Relaxed structures from a DFT study of a Ge dangling bond (backed by two Si and one Ge) near the interface of SiO2 on relaxed Si0.5Ge0.5(001)

They can include metastable forms and reference structures, such as a clean host or a free molecule. Learned potentials proposed many of the starting structures, and made any amorphous part.

A reaction's end (Ge47H5O72Si89, net moment 1 μB), relaxed in r2SCAN under constraints:
213
Lattice="11.1006 0 0 0 11.1006 0 0.0499 0.6202 30.3851" pbc="T T T"
O 10.441 5.547 0.13
O 10.961 0.372 0.332
O 5.377 9.191 0.419
Ge 6.647 1.166 0.539
Ge 1.688 7.329 0.491
O 3.538 10.967 0.454
Si 4.702 4.789 0.711
Si 6.624 6.306 0.746
Si 0.971 1.481 0.806
Si 9.936 10.285 0.818
Si 9.528 4.454 0.912
Si 5.86 8.308 1.719
Si 2.717 0.33 1.832
Ge 5.633 2.94 1.929
Si 2.858 5.748 1.888
Ge 0.112 8.575 1.936
Si 8.241 0.17 2.059
Ge 10.984 3.044 2.113
Si 8.202 5.654 2.331
Ge 4.241 7.189 3.239
Ge 4.133 1.595 3.3
Si 1.464 4.388 3.316
Si 6.987 9.747 3.31
Si 1.54 9.904 3.31
Ge 9.739 7.182 3.359
Ge 9.607 1.579 3.467
Si 6.943 4.174 3.56
Ge 0.046 0.131 4.706
Si 2.795 2.998 4.718
Ge 0.042 5.723 4.727
Ge 5.518 5.684 4.747
Si 2.866 8.539 4.707
Ge 5.54 11.185 4.653
Si 8.378 8.529 4.775
Si 8.334 2.925 4.934
Ge 1.441 1.569 6.104
Ge 1.471 7.132 6.102
Ge 7.001 7.083 6.116
Si 4.17 9.885 6.127
Si 9.737 9.89 6.141
Ge 6.941 1.463 6.164
Si 4.122 4.34 6.151
Si 9.744 4.354 6.165
Ge 0.049 2.975 7.527
Ge 5.555 2.955 7.516
Si 2.774 5.7 7.524
Si 8.354 5.692 7.529
Ge 0.049 8.528 7.521
Ge 5.592 8.527 7.501
Si 2.799 11.246 7.501
Si 8.356 11.212 7.536
Ge 9.719 1.548 8.9
Ge 4.144 1.551 8.916
Si 1.437 4.336 8.921
Si 6.995 4.314 8.902
Ge 4.162 7.109 8.886
Ge 9.71 7.108 8.91
Si 1.455 9.89 8.916
Si 6.994 9.871 8.915
Si 2.802 2.981 10.295
Si 8.368 2.958 10.284
Ge 5.568 5.686 10.275
Ge 11.107 5.671 10.3
Si 2.814 8.512 10.293
Si 8.334 8.516 10.289
Ge 0.04 11.247 10.31
Ge 5.59 11.249 10.301
Ge 1.458 1.59 11.709
Ge 7.016 1.578 11.702
Si 4.159 4.337 11.677
Si 9.705 4.303 11.696
Ge 1.445 7.072 11.673
Ge 6.971 7.103 11.681
Si 4.182 9.875 11.671
Si 9.694 9.872 11.653
Si 8.322 5.667 13.042
Ge 11.08 8.478 13.002
Si 2.854 11.259 13.042
Ge 0.04 2.999 13.127
Ge 5.61 3.045 13.07
Si 2.781 5.642 13.09
Ge 5.549 8.504 13.093
Si 8.378 11.237 13.069
Si 1.4 9.88 14.281
Ge 4.266 1.578 14.437
Ge 9.716 6.999 14.422
Si 7.034 9.842 14.428
Ge 9.713 1.572 14.486
Si 6.947 4.445 14.524
Ge 4.083 7.085 14.476
Si 1.462 4.316 14.579
Si 2.633 8.516 15.736
Si 8.329 3.032 15.817
Si 8.392 8.458 15.781
Ge 0.088 11.211 15.785
Ge 5.72 11.238 15.826
Si 2.833 2.862 15.911
Ge 0.061 5.738 15.977
Ge 5.521 5.835 15.973
Ge 3.755 10.249 16.877
Si 2.015 0.842 16.988
Si 10.197 9.402 16.965
Si 0.843 7.754 17.102
Si 7.14 1.559 17.167
Ge 9.825 4.157 17.341
Si 4.228 4.26 17.261
Si 6.959 7.314 17.28
H 10.816 3.086 17.819
O 8.372 0.916 18.078
O 7.637 6.194 18.24
O 6.385 8.458 18.324
H 3.944 9.865 18.338
Si 5.502 2.631 18.427
O 3.279 5.072 18.379
O 9.8 9.831 18.513
O 1.832 0.736 18.65
O 4.331 1.552 18.836
O 1.066 7.656 18.752
Si 8.806 5.46 19.077
Si 8.915 10.994 19.206
O 0.875 5.19 19.54
Si 2.892 1.546 19.573
O 2.224 2.999 19.634
Si 2.359 4.58 19.624
O 9.836 6.61 19.603
O 6.181 3.104 19.824
Si 0.335 6.69 19.828
Si 6.554 9.09 19.808
O 7.591 10.324 19.863
O 9.852 0.667 20.298
O 8.114 4.776 20.383
O 5.108 9.614 20.351
Si 6.677 4.21 20.876
O 5.552 5.371 20.92
O 7.069 7.963 20.874
O 3.159 1.023 21.063
O 2.966 4.996 21.054
O 3.884 7.413 21.103
O 0.671 7.145 21.336
Si 4.181 5.896 21.58
Si 4.314 8.897 21.578
Si 10.406 11.395 21.782
O 3.017 9.723 22.044
O 9.905 9.878 22.001
O 0.906 11.4 22.05
Si 2.505 11.252 22.246
O 6.83 3.474 22.294
Si 6.835 7.945 22.481
O 5.414 8.697 22.775
O 9.735 1.273 22.867
Si 0.533 6.899 22.923
O 6.839 6.434 23.039
O 4.19 5.787 23.194
O 11.005 5.456 23.281
O 8 8.679 23.278
Si 9.534 9.104 23.358
O 1.958 7.063 23.649
O 10.609 7.947 23.574
O 3.047 0.643 23.688
Si 6.507 3.05 23.815
O 5.099 2.279 23.933
Si 9.222 1.971 24.225
O 9.706 3.484 24.179
O 7.61 1.973 24.294
Si 3.2 6.327 24.361
Si 10.077 4.99 24.521
Si 7.144 5.917 24.549
O 9.587 10.039 24.638
Si 3.999 1.421 24.746
O 6.546 4.415 24.706
O 8.746 5.885 24.708
O 2.734 5.066 25.241
O 3.941 7.402 25.305
O 3.073 2.48 25.531
O 9.792 1.284 25.577
O 6.514 6.976 25.609
O 4.682 11.536 25.85
O 10.885 5.07 25.911
Si 10.146 10.839 25.882
O 0.65 10.655 26.024
Si 3.143 3.903 26.272
Si 5.179 7.577 26.332
O 5.252 9.136 26.771
O 4.59 4.178 26.936
Si 4.495 10.534 27.123
O 9.463 10.249 27.228
O 2.904 10.293 27.317
Si 1.433 10.914 27.423
O 2.135 3.877 27.509
Si 10.609 5.033 27.495
O 1.369 1.391 27.709
H 7.912 2.055 27.684
O 4.951 6.691 27.668
O 9.104 5.547 27.823
O 10.8 3.519 28.084
Si 5.146 5.14 28.107
O 0.568 6.053 28.188
Si 1.176 2.868 28.3
O 6.695 4.708 28.262
O 5.015 11.147 28.548
Si 10.147 9.7 28.588
O 0.612 10.163 28.599
O 10.195 8.103 28.753
Si 7.972 5.391 28.964
Si 0.162 7.05 29.402
O 4.4 4.967 29.535
O 7.447 6.792 29.641
H 7.418 2.29 29.674
O 9.322 10.328 29.821
O 1.591 2.848 29.854
O 8.58 4.437 30.145
Si 5.054 11.267 30.188
H 2.769 8.949 30.358

A reaction's end (Ge47H5O72Si89, net moment 1 μB), relaxed in r2SCAN:
213
Lattice="11.1006 0 0 0 11.1006 0 0.0499 0.6202 30.3851" pbc="T T T"
O 10.403 5.534 0.12
O 10.968 0.369 0.33
O 5.411 9.205 0.403
Ge 1.666 7.321 0.491
O 3.548 10.967 0.45
Ge 6.648 1.214 0.564
Si 4.686 4.794 0.72
Si 6.616 6.299 0.747
Si 0.976 1.479 0.809
Si 9.933 10.29 0.816
Si 9.512 4.431 0.916
Si 5.868 8.316 1.709
Si 2.722 0.326 1.828
Si 2.846 5.754 1.893
Ge 0.102 8.577 1.939
Ge 5.62 2.957 1.956
Si 8.241 0.19 2.054
Ge 10.986 3.042 2.117
Si 8.194 5.647 2.333
Ge 4.24 7.199 3.233
Ge 4.125 1.586 3.311
Si 1.46 4.39 3.322
Si 6.987 9.755 3.303
Si 1.538 9.903 3.308
Ge 9.731 7.178 3.359
Ge 9.608 1.582 3.474
Si 6.935 4.182 3.578
Ge 0.045 0.131 4.708
Si 2.786 2.999 4.725
Ge 0.036 5.724 4.731
Si 2.865 8.541 4.707
Ge 5.543 11.184 4.655
Ge 5.51 5.696 4.754
Si 8.373 8.53 4.773
Si 8.332 2.926 4.94
Ge 1.435 1.569 6.112
Ge 1.469 7.133 6.103
Ge 6.997 7.089 6.122
Si 4.168 9.887 6.129
Si 9.734 9.888 6.141
Ge 6.938 1.463 6.169
Si 4.117 4.341 6.154
Si 9.74 4.355 6.171
Ge 0.043 2.975 7.533
Ge 5.552 2.957 7.518
Si 2.769 5.7 7.527
Si 8.35 5.694 7.532
Ge 0.046 8.528 7.523
Ge 5.588 8.53 7.507
Si 2.797 11.247 7.504
Si 8.354 11.211 7.538
Ge 9.715 1.546 8.905
Ge 4.142 1.552 8.919
Si 1.434 4.337 8.925
Si 6.992 4.314 8.905
Ge 4.159 7.109 8.889
Ge 9.707 7.109 8.912
Si 1.452 9.89 8.918
Si 6.991 9.872 8.919
Si 2.8 2.981 10.299
Si 8.364 2.958 10.287
Ge 5.565 5.686 10.278
Ge 11.104 5.671 10.304
Si 2.81 8.512 10.296
Si 8.331 8.516 10.293
Ge 0.038 11.247 10.313
Ge 5.588 11.25 10.304
Ge 1.456 1.59 11.711
Ge 7.013 1.578 11.706
Si 4.157 4.336 11.68
Si 9.702 4.302 11.699
Ge 1.443 7.072 11.677
Ge 6.969 7.102 11.684
Si 4.179 9.875 11.674
Si 9.692 9.872 11.656
Si 8.319 5.666 13.044
Ge 11.078 8.477 13.005
Si 2.852 11.258 13.045
Ge 0.037 2.998 13.129
Ge 5.607 3.044 13.074
Si 2.779 5.642 13.093
Ge 5.546 8.503 13.095
Si 8.375 11.237 13.072
Si 1.397 9.879 14.284
Ge 4.263 1.577 14.439
Ge 9.714 6.997 14.425
Si 7.032 9.84 14.43
Ge 9.711 1.571 14.489
Si 6.945 4.444 14.527
Ge 4.081 7.084 14.48
Si 1.46 4.315 14.582
Si 2.63 8.514 15.74
Si 8.328 3.03 15.819
Si 8.39 8.456 15.783
Ge 0.086 11.209 15.788
Ge 5.717 11.236 15.828
Si 2.83 2.861 15.913
Ge 0.058 5.736 15.98
Ge 5.518 5.834 15.977
Ge 3.753 10.247 16.88
Si 2.013 0.839 16.99
Si 10.195 9.398 16.967
Si 0.841 7.75 17.106
Si 7.138 1.557 17.169
Ge 9.824 4.154 17.344
Si 4.226 4.257 17.264
Si 6.958 7.311 17.283
H 10.815 3.083 17.821
O 8.37 0.911 18.078
O 7.638 6.192 18.243
O 6.384 8.454 18.329
H 3.943 9.863 18.341
Si 5.5 2.628 18.428
O 3.28 5.068 18.385
O 9.796 9.825 18.514
O 1.83 0.734 18.652
O 4.33 1.548 18.836
O 1.063 7.652 18.756
Si 8.805 5.456 19.08
Si 8.913 10.989 19.207
O 0.876 5.186 19.543
Si 2.891 1.542 19.575
O 2.224 2.995 19.639
Si 2.359 4.576 19.629
O 9.836 6.605 19.609
O 6.177 3.102 19.825
Si 0.335 6.685 19.832
Si 6.554 9.086 19.813
O 7.589 10.322 19.866
O 9.852 0.661 20.296
O 8.112 4.771 20.385
O 5.108 9.609 20.355
Si 6.674 4.207 20.878
O 5.551 5.37 20.922
O 7.07 7.96 20.879
O 3.161 1.016 21.063
O 2.965 4.992 21.06
O 3.882 7.409 21.107
O 0.673 7.138 21.341
Si 4.18 5.893 21.584
Si 4.314 8.892 21.582
Si 10.407 11.387 21.779
O 3.017 9.717 22.049
O 9.905 9.871 22
O 0.907 11.392 22.046
Si 2.505 11.247 22.246
O 6.823 3.471 22.295
Si 6.836 7.94 22.486
O 5.414 8.691 22.78
O 9.738 1.266 22.863
Si 0.535 6.894 22.929
O 6.841 6.429 23.043
O 4.192 5.785 23.199
O 11.011 5.451 23.291
O 8.001 8.676 23.283
Si 9.535 9.1 23.359
O 10.609 7.942 23.576
O 3.044 0.641 23.688
O 1.961 7.062 23.655
Si 6.506 3.043 23.816
O 5.097 2.277 23.939
Si 9.22 1.965 24.219
O 9.696 3.481 24.168
O 7.609 1.96 24.284
Si 3.2 6.321 24.366
Si 10.075 4.982 24.524
Si 7.146 5.911 24.553
O 9.595 10.036 24.637
Si 3.996 1.415 24.748
O 6.552 4.407 24.71
O 8.748 5.883 24.712
O 2.729 5.056 25.238
O 3.94 7.39 25.318
O 3.07 2.47 25.537
O 9.794 1.282 25.572
O 6.515 6.968 25.614
O 4.679 11.524 25.846
O 10.875 5.045 25.918
Si 10.153 10.839 25.879
O 0.656 10.656 26.026
Si 3.135 3.895 26.274
Si 5.182 7.569 26.341
O 5.255 9.129 26.779
O 4.578 4.173 26.943
Si 4.497 10.528 27.125
O 9.465 10.254 27.227
O 2.907 10.281 27.322
H 7.657 1.606 27.363
Si 1.437 10.904 27.428
O 2.123 3.871 27.507
Si 10.596 5.009 27.502
H 7.234 2.186 27.555
O 1.377 1.379 27.725
O 4.96 6.682 27.678
O 9.087 5.509 27.831
O 10.794 3.498 28.093
Si 5.135 5.129 28.118
O 0.548 6.039 28.191
Si 1.176 2.858 28.307
O 6.677 4.673 28.279
O 5.017 11.154 28.544
Si 10.145 9.696 28.586
O 0.612 10.147 28.598
O 10.179 8.097 28.747
Si 7.959 5.353 28.976
Si 0.137 7.038 29.402
O 4.385 4.965 29.545
O 7.441 6.759 29.646
O 9.323 10.328 29.82
O 1.595 2.85 29.86
O 8.562 4.392 30.157
Si 5.068 11.282 30.182
H 2.747 8.936 30.347

A reaction's end (Ge47H5O72Si89, net moment 1 μB), relaxed in r2SCAN:
213
Lattice="11.1006 0 0 0 11.1006 0 0.0499 0.6202 30.3851" pbc="T T T"
O 10.434 5.538 0.138
O 5.595 9.231 0.208
O 10.991 0.384 0.363
Ge 6.655 1.206 0.537
Ge 1.675 7.34 0.492
O 3.615 10.871 0.503
Si 4.65 4.756 0.71
Si 6.553 6.229 0.74
Si 1.014 1.482 0.821
Si 9.925 10.317 0.808
Si 9.525 4.438 0.915
H 7.925 8.582 0.963
Si 6.474 8.468 1.361
Si 2.751 0.293 1.831
Ge 5.612 2.937 1.945
Si 2.836 5.753 1.89
Ge 0.085 8.581 1.925
Si 8.235 0.2 2.079
Ge 10.998 3.041 2.123
Si 8.174 5.635 2.325
Ge 4.12 1.585 3.312
Si 1.45 4.398 3.332
Ge 4.191 7.11 3.345
Ge 9.713 7.179 3.342
Si 6.96 9.78 3.336
Si 1.525 9.896 3.304
Ge 9.609 1.594 3.476
Si 6.932 4.163 3.574
Ge 0.035 0.127 4.707
Si 2.78 2.996 4.722
Ge 0.015 5.728 4.73
Si 2.831 8.536 4.73
Ge 5.507 11.183 4.678
Ge 5.516 5.652 4.793
Si 8.362 8.533 4.766
Si 8.324 2.919 4.946
Ge 1.423 1.567 6.109
Ge 1.437 7.124 6.125
Ge 6.992 7.089 6.125
Si 4.14 9.88 6.146
Si 9.721 9.885 6.142
Ge 6.929 1.455 6.175
Si 4.103 4.314 6.18
Si 9.724 4.355 6.176
Ge 5.543 2.939 7.537
Ge 0.032 2.974 7.532
Si 2.757 5.695 7.534
Si 8.338 5.696 7.539
Ge 0.021 8.529 7.539
Ge 5.574 8.524 7.51
Si 2.777 11.246 7.515
Si 8.343 11.204 7.543
Ge 4.125 1.542 8.933
Ge 9.702 1.546 8.905
Si 1.419 4.332 8.931
Si 6.979 4.314 8.911
Ge 4.145 7.107 8.894
Ge 9.689 7.106 8.927
Si 1.432 9.89 8.927
Si 6.977 9.869 8.923
Si 2.786 2.979 10.305
Si 8.352 2.958 10.29
Ge 5.551 5.684 10.283
Ge 11.092 5.67 10.31
Si 2.796 8.511 10.299
Si 8.313 8.515 10.301
Ge 0.021 11.248 10.32
Ge 5.575 11.244 10.313
Ge 1.44 1.59 11.717
Ge 6.999 1.579 11.708
Si 4.142 4.337 11.685
Si 9.688 4.302 11.703
Ge 1.429 7.072 11.681
Ge 6.952 7.102 11.691
Si 4.163 9.873 11.68
Si 9.675 9.873 11.661
Si 8.306 5.668 13.047
Ge 11.063 8.478 13.007
Si 2.837 11.26 13.049
Ge 0.023 3.001 13.134
Ge 5.594 3.046 13.076
Si 2.765 5.644 13.097
Ge 5.53 8.504 13.102
Si 8.36 11.24 13.076
Si 1.381 9.881 14.286
Ge 4.248 1.58 14.441
Ge 9.699 7.001 14.428
Si 7.016 9.846 14.433
Ge 9.695 1.575 14.492
Si 6.931 4.448 14.528
Ge 4.065 7.085 14.485
Si 1.444 4.319 14.584
Si 2.615 8.518 15.742
Si 8.313 3.037 15.82
Si 8.376 8.463 15.784
Ge 0.07 11.213 15.789
Ge 5.701 11.242 15.83
Si 2.816 2.867 15.913
Ge 0.045 5.742 15.983
Ge 5.507 5.838 15.978
Ge 3.736 10.252 16.881
Si 1.997 0.846 16.986
Si 10.18 9.404 16.971
Si 0.827 7.757 17.109
Si 7.123 1.565 17.167
Ge 9.809 4.161 17.345
Si 4.213 4.264 17.262
Si 6.943 7.322 17.282
H 10.799 3.09 17.824
O 8.357 0.917 18.07
O 7.628 6.208 18.243
O 6.363 8.466 18.324
H 3.923 9.872 18.342
Si 5.486 2.636 18.426
O 3.269 5.08 18.381
O 9.78 9.833 18.517
O 1.813 0.741 18.647
O 4.317 1.552 18.829
O 1.052 7.66 18.758
Si 8.794 5.469 19.079
Si 8.895 11 19.205
O 0.865 5.192 19.54
Si 2.878 1.549 19.567
O 2.215 3.004 19.63
Si 2.349 4.585 19.626
O 9.827 6.613 19.613
O 6.154 3.117 19.825
Si 0.326 6.691 19.834
Si 6.532 9.1 19.808
O 7.567 10.336 19.859
O 9.828 0.68 20.293
O 8.098 4.782 20.379
O 5.086 9.623 20.351
Si 6.658 4.224 20.872
O 5.538 5.391 20.918
O 7.05 7.974 20.872
O 3.145 1.022 21.054
O 2.956 4.997 21.057
O 3.859 7.422 21.099
O 0.671 7.137 21.343
Si 4.165 5.909 21.58
Si 4.291 8.904 21.577
Si 10.384 11.401 21.774
O 2.992 9.728 22.043
O 9.899 9.875 21.977
O 0.884 11.417 22.04
Si 2.482 11.26 22.237
O 6.812 3.493 22.291
Si 6.818 7.958 22.48
O 5.392 8.701 22.774
O 9.702 1.267 22.863
Si 0.523 6.896 22.931
O 6.836 6.449 23.04
O 4.18 5.807 23.194
O 11.003 5.451 23.293
O 7.982 8.705 23.269
Si 9.523 9.109 23.338
O 10.584 7.941 23.561
O 3.023 0.659 23.674
O 1.944 7.071 23.667
Si 6.481 3.07 23.809
O 5.064 2.316 23.918
Si 9.186 1.973 24.217
O 9.677 3.485 24.165
O 7.575 1.982 24.285
Si 3.188 6.326 24.37
Si 10.063 4.984 24.524
Si 7.138 5.93 24.55
O 9.598 10.055 24.605
Si 3.984 1.428 24.728
O 6.532 4.431 24.705
O 8.74 5.889 24.712
O 2.72 5.046 25.221
O 3.928 7.384 25.335
O 9.745 1.29 25.576
O 3.057 2.459 25.55
O 6.51 6.992 25.608
O 4.696 11.522 25.791
O 10.867 5.043 25.918
Si 10.138 10.851 25.859
O 0.646 10.707 25.993
Si 3.127 3.895 26.268
Si 5.176 7.574 26.35
O 5.238 9.136 26.789
O 4.574 4.174 26.923
Si 4.492 10.554 27.088
O 9.469 10.221 27.192
O 2.901 10.316 27.268
Si 1.431 10.932 27.395
O 2.119 3.888 27.506
Si 10.59 5.033 27.502
O 1.353 1.398 27.731
O 4.978 6.671 27.681
O 9.075 5.524 27.818
O 10.798 3.533 28.119
Si 5.141 5.111 28.108
O 0.528 6.087 28.177
Si 1.176 2.879 28.317
O 6.679 4.632 28.267
O 4.984 11.243 28.488
Si 10.151 9.72 28.571
O 0.627 10.137 28.554
O 10.153 8.131 28.815
Si 7.952 5.332 28.963
Si 0.135 7.063 29.415
O 4.375 4.934 29.527
O 7.396 6.71 29.644
H 7.454 2.343 29.705
O 9.352 10.449 29.76
O 1.617 2.858 29.865
O 8.598 4.402 30.142
Si 5.106 11.303 30.128
H 2.762 8.953 30.358

A reaction's end (Ge47H3O72Si89, net moment 1 μB), relaxed in r2SCAN:
211
Lattice="11.1006 0 0 0 11.1006 0 0.0499 0.6202 30.3851" pbc="T T T"
O 10.409 5.526 0.109
O 10.967 0.371 0.319
O 5.408 9.206 0.389
O 3.546 10.97 0.437
Ge 6.648 1.214 0.549
Ge 1.665 7.321 0.48
Si 4.683 4.792 0.707
Si 6.612 6.297 0.734
Si 0.973 1.481 0.8
Si 9.932 10.291 0.806
Si 9.51 4.429 0.904
Si 5.866 8.316 1.694
Si 2.721 0.327 1.816
Ge 5.62 2.957 1.943
Si 2.845 5.753 1.881
Ge 0.101 8.577 1.927
Si 8.24 0.191 2.043
Ge 10.982 3.041 2.11
Si 8.193 5.648 2.319
Ge 4.239 7.198 3.22
Ge 4.124 1.586 3.299
Si 1.458 4.391 3.311
Ge 9.73 7.178 3.347
Si 6.984 9.755 3.29
Si 1.537 9.904 3.296
Ge 9.604 1.581 3.465
Si 6.934 4.183 3.565
Ge 5.54 11.185 4.644
Ge 0.044 0.131 4.697
Si 2.785 2.999 4.713
Ge 0.034 5.725 4.72
Ge 5.508 5.696 4.742
Si 2.863 8.541 4.695
Si 8.371 8.531 4.761
Si 8.329 2.928 4.93
Ge 1.433 1.57 6.1
Si 4.115 4.342 6.143
Ge 1.466 7.134 6.092
Ge 6.994 7.09 6.11
Si 4.166 9.887 6.117
Si 9.731 9.889 6.13
Ge 6.935 1.464 6.158
Si 9.738 4.356 6.16
Ge 0.041 2.976 7.522
Ge 5.549 2.958 7.507
Si 2.767 5.701 7.516
Si 8.347 5.695 7.521
Ge 0.043 8.529 7.512
Ge 5.585 8.53 7.496
Si 2.795 11.247 7.493
Si 8.352 11.212 7.527
Ge 9.712 1.548 8.893
Ge 4.138 1.553 8.908
Si 1.431 4.338 8.914
Si 6.989 4.316 8.894
Ge 4.156 7.111 8.878
Ge 9.704 7.11 8.902
Si 1.449 9.892 8.907
Si 6.988 9.874 8.908
Si 2.796 2.983 10.288
Si 8.361 2.959 10.276
Ge 5.562 5.687 10.267
Ge 11.101 5.673 10.293
Si 2.807 8.513 10.285
Si 8.328 8.517 10.282
Ge 0.035 11.248 10.303
Ge 5.585 11.251 10.293
Si 9.688 9.874 11.645
Ge 1.452 1.591 11.701
Ge 7.009 1.579 11.696
Si 4.153 4.338 11.67
Si 9.698 4.304 11.688
Ge 1.439 7.074 11.666
Ge 6.965 7.104 11.673
Si 4.175 9.877 11.663
Si 8.315 5.668 13.034
Ge 11.074 8.478 12.994
Si 2.848 11.26 13.034
Ge 0.033 3 13.119
Ge 5.603 3.046 13.063
Si 2.775 5.643 13.083
Ge 5.542 8.505 13.085
Si 8.371 11.238 13.062
Si 1.393 9.881 14.273
Ge 4.259 1.579 14.429
Ge 9.71 7 14.415
Si 7.028 9.842 14.42
Ge 9.706 1.573 14.479
Si 6.941 4.446 14.517
Ge 4.076 7.086 14.47
Si 1.455 4.317 14.571
Si 2.626 8.517 15.73
Si 8.323 3.033 15.809
Si 8.385 8.458 15.774
Ge 0.081 11.211 15.778
Ge 5.713 11.238 15.818
Si 2.826 2.863 15.903
Ge 0.054 5.739 15.97
Ge 5.514 5.836 15.967
Ge 3.748 10.249 16.87
Si 2.008 0.842 16.979
Si 10.191 9.402 16.958
Si 0.836 7.753 17.097
Si 7.133 1.56 17.159
Ge 9.818 4.157 17.334
Si 4.221 4.259 17.253
Si 6.953 7.314 17.274
H 10.809 3.086 17.811
O 8.366 0.916 18.069
O 7.631 6.195 18.236
O 6.377 8.458 18.318
H 3.937 9.866 18.331
Si 5.495 2.63 18.418
O 3.274 5.071 18.373
O 9.791 9.829 18.505
O 1.824 0.736 18.641
O 1.058 7.655 18.747
O 4.325 1.55 18.827
Si 8.8 5.459 19.071
Si 8.906 10.994 19.198
O 0.87 5.188 19.532
Si 2.885 1.544 19.564
O 2.219 2.998 19.627
Si 2.354 4.579 19.618
O 9.831 6.607 19.6
O 6.171 3.104 19.815
Si 0.33 6.687 19.823
Si 6.546 9.091 19.802
O 7.581 10.327 19.854
O 9.843 0.665 20.291
O 5.1 9.613 20.344
O 8.107 4.773 20.376
Si 6.669 4.209 20.868
O 5.545 5.373 20.913
O 7.064 7.966 20.868
O 2.96 4.994 21.048
O 3.151 1.018 21.053
O 3.876 7.412 21.095
O 0.668 7.138 21.332
Si 4.174 5.896 21.573
Si 4.305 8.895 21.571
Si 10.397 11.389 21.774
O 3.007 9.72 22.036
O 9.902 9.87 21.99
O 0.897 11.4 22.041
Si 2.496 11.249 22.236
O 6.818 3.471 22.285
Si 6.828 7.947 22.476
O 5.405 8.695 22.769
O 9.72 1.261 22.86
Si 0.527 6.893 22.919
O 6.837 6.436 23.031
O 4.185 5.789 23.188
O 11.005 5.447 23.278
O 7.991 8.685 23.274
Si 9.529 9.101 23.349
O 1.952 7.062 23.648
O 10.597 7.936 23.565
O 3.038 0.64 23.678
Si 6.495 3.049 23.807
O 5.085 2.283 23.928
Si 9.206 1.964 24.215
O 9.69 3.478 24.159
O 7.595 1.968 24.285
Si 3.192 6.32 24.357
Si 10.069 4.98 24.512
Si 7.14 5.915 24.54
O 9.595 10.037 24.627
Si 3.989 1.415 24.738
O 6.538 4.414 24.697
O 8.742 5.88 24.7
O 2.723 5.052 25.224
O 3.933 7.386 25.311
O 3.061 2.466 25.531
O 9.774 1.282 25.571
O 6.511 6.974 25.601
O 4.676 11.524 25.833
O 10.871 5.045 25.906
Si 10.143 10.841 25.874
O 0.648 10.668 26.019
Si 3.13 3.894 26.263
Si 5.177 7.567 26.331
O 5.245 9.127 26.77
O 4.574 4.172 26.928
Si 4.492 10.529 27.113
O 9.459 10.245 27.217
O 2.901 10.287 27.312
Si 1.431 10.909 27.421
O 2.12 3.874 27.498
Si 10.594 5.012 27.489
O 1.373 1.382 27.725
O 4.962 6.677 27.667
O 9.085 5.512 27.82
O 10.791 3.502 28.084
Si 5.137 5.122 28.104
O 0.547 6.044 28.176
Si 1.173 2.863 28.301
O 6.679 4.664 28.262
O 5.017 11.157 28.53
Si 10.14 9.693 28.578
O 0.607 10.145 28.588
O 10.174 8.096 28.745
Si 7.955 5.348 28.963
Si 0.137 7.036 29.392
O 4.387 4.959 29.532
O 7.435 6.754 29.633
O 9.32 10.33 29.811
O 1.591 2.86 29.854
O 8.561 4.39 30.144
Si 5.067 11.283 30.169
H 2.746 8.936 30.336
